Relaxed crystal structures

ZrH3 (P63/mmc), relaxed in r2SCAN:
{"group": "P6_3/mmc", "cell": {"a": 3.374, "c": 5.731}, "sites": [["Zr", "2c", "1/3", "2/3", 0.25], ["H", "4f", "1/3", "2/3", 0.5989], ["H", "2a", 0, 0, 0]]}

ThZr2H7 (I41md), relaxed in r2SCAN:
{"group": "I4_1md", "cell": {"a": 6.499, "c": 9.128}, "sites": [["Th", "4a", 0, 0, 0], ["Zr", "8b", 0, 0.2609, 0.6322], ["H", "8b", 0, 0.1458, 0.2585], ["H", "16c", 0.196, 0.3132, 0.0619], ["H", "4a", 0, 0, 0.5159]]}

CaZr2H7 (I41md), relaxed in r2SCAN:
{"group": "I4_1md", "cell": {"a": 6.515, "c": 9.307}, "sites": [["Ca", "4a", 0, 0, 0], ["Zr", "8b", 0, 0.2664, 0.6416], ["H", "8b", 0, 0.1535, 0.2968], ["H", "16c", 0.2099, 0.3143, 0.0645], ["H", "4a", 0, 0, 0.5306]]}

YZr2H7 (I41md), relaxed in r2SCAN:
{"group": "I4_1md", "cell": {"a": 6.384, "c": 9.108}, "sites": [["Y", "4a", 0, 0, 0], ["Zr", "8b", 0, 0.2669, 0.6334], ["H", "8b", 0, 0.1504, 0.2622], ["H", "16c", 0.1923, 0.3152, 0.0653], ["H", "4a", 0, 0, 0.5229]]}

Th2Zr4H13 (Imm2), relaxed in r2SCAN:
{"group": "Imm2", "cell": {"a": 6.493, "b": 6.489, "c": 9.115}, "sites": [["Th", "2a", 0, 0, 0], ["Th", "2b", 0, 0.5, 0.2461], ["Zr", "4d", 0, 0.2594, 0.6396], ["Zr", "4c", 0.2431, 0, 0.3861], ["H", "4d", 0, 0.1462, 0.2642], ["H", "2a", 0, 0, 0.5197], ["H", "4c", 0.3008, 0, 0.1585], ["H", "8e", 0.2005, 0.3095, 0.0631], ["H", "8e", 0.3105, 0.6938, 0.3166]]}

Zr2CrH6 (I4/mmm), relaxed in r2SCAN:
{"group": "I4/mmm", "cell": {"a": 3.278, "c": 14.182}, "sites": [["Cr", "2a", 0, 0, 0], ["Zr", "4e", 0, 0, 0.34], ["H", "8g", 0, 0.5, 0.0734], ["H", "4d", 0, 0.5, 0.25]]}

Zr2CrH6 (I4/mmm), no spin, relaxed in r2SCAN:
{"group": "I4/mmm", "cell": {"a": 3.183, "c": 14.027}, "sites": [["Cr", "2a", 0, 0, 0], ["Zr", "4e", 0, 0, 0.3446], ["H", "8g", 0, 0.5, 0.064], ["H", "4d", 0, 0.5, 0.25]]}

Zr2MnH6 (I4/mmm), relaxed in r2SCAN:
{"group": "I4/mmm", "cell": {"a": 3.314, "c": 14.005}, "sites": [["Mn", "2a", 0, 0, 0], ["Zr", "4e", 0, 0, 0.3395], ["H", "8g", 0, 0.5, 0.0769], ["H", "4d", 0, 0.5, 0.25]]}

Zr2TcH6 (I4/mmm), relaxed in r2SCAN:
{"group": "I4/mmm", "cell": {"a": 3.204, "c": 14.435}, "sites": [["Tc", "2a", 0, 0, 0], ["Zr", "4e", 0, 0, 0.3409], ["H", "8g", 0, 0.5, 0.0673], ["H", "4d", 0, 0.5, 0.25]]}

Zr2VH6 (I4/mmm), relaxed in r2SCAN:
{"group": "I4/mmm", "cell": {"a": 3.221, "c": 14.455}, "sites": [["V", "2a", 0, 0, 0], ["Zr", "4e", 0, 0, 0.34], ["H", "8g", 0, 0.5, 0.0706], ["H", "4d", 0, 0.5, 0.25]]}

Zr2TcH6 (I4/mmm), relaxed in PBEsol:
{"group": "I4/mmm", "cell": {"a": 3.18, "c": 14.333}, "sites": [["Tc", "2a", 0, 0, 0], ["Zr", "4e", 0, 0, 0.3413], ["H", "8g", 0, 0.5, 0.0676], ["H", "4d", 0, 0.5, 0.25]]}

Zr2ReH6 (I4/mmm), relaxed in PBEsol:
{"group": "I4/mmm", "cell": {"a": 3.183, "c": 14.338}, "sites": [["Re", "2a", 0, 0, 0], ["Zr", "4e", 0, 0, 0.3415], ["H", "8g", 0, 0.5, 0.0678], ["H", "4d", 0, 0.5, 0.25]]}

Zr2VH6 (P4/nmm), relaxed in r2SCAN:
{"group": "P4/nmm", "origin": 2, "cell": {"a": 3.182, "c": 14.403}, "sites": [["V", "2c", 0.25, 0.25, 0.0642], ["Zr", "2c", 0.25, 0.25, 0.7754], ["Zr", "2c", 0.25, 0.25, 0.4081], ["H", "2a", 0.75, 0.25, 0], ["H", "4f", 0.75, 0.25, 0.1342], ["H", "4f", 0.75, 0.25, 0.3163], ["H", "2b", 0.75, 0.25, 0.5]]}

Zr5Cr2H13 (I-4m2), relaxed in r2SCAN:
{"group": "I-4m2", "cell": {"a": 3.256, "c": 33.586}, "sites": [["Cr", "4f", 0, 0.5, 0.0279], ["Zr", "4f", 0, 0.5, 0.9035], ["Zr", "4f", 0, 0.5, 0.1732], ["Zr", "2d", 0, 0.5, 0.75], ["H", "2a", 0, 0, 0], ["H", "4e", 0, 0, 0.0603], ["H", "4e", 0, 0, 0.4418], ["H", "4e", 0, 0, 0.1354], ["H", "4e", 0, 0, 0.3646], ["H", "4e", 0, 0, 0.2117], ["H", "4e", 0, 0, 0.2883]]}

Zr5V2H13 (I-4m2), relaxed in r2SCAN:
{"group": "I-4m2", "cell": {"a": 3.233, "c": 32.804}, "sites": [["V", "4f", 0, 0.5, 0.0242], ["Zr", "4f", 0, 0.5, 0.9084], ["Zr", "4f", 0, 0.5, 0.1706], ["Zr", "2d", 0, 0.5, 0.75], ["H", "2a", 0, 0, 0], ["H", "4e", 0, 0, 0.0555], ["H", "4e", 0, 0, 0.4477], ["H", "4e", 0, 0, 0.1311], ["H", "4e", 0, 0, 0.3688], ["H", "4e", 0, 0, 0.2102], ["H", "4e", 0, 0, 0.2898]]}
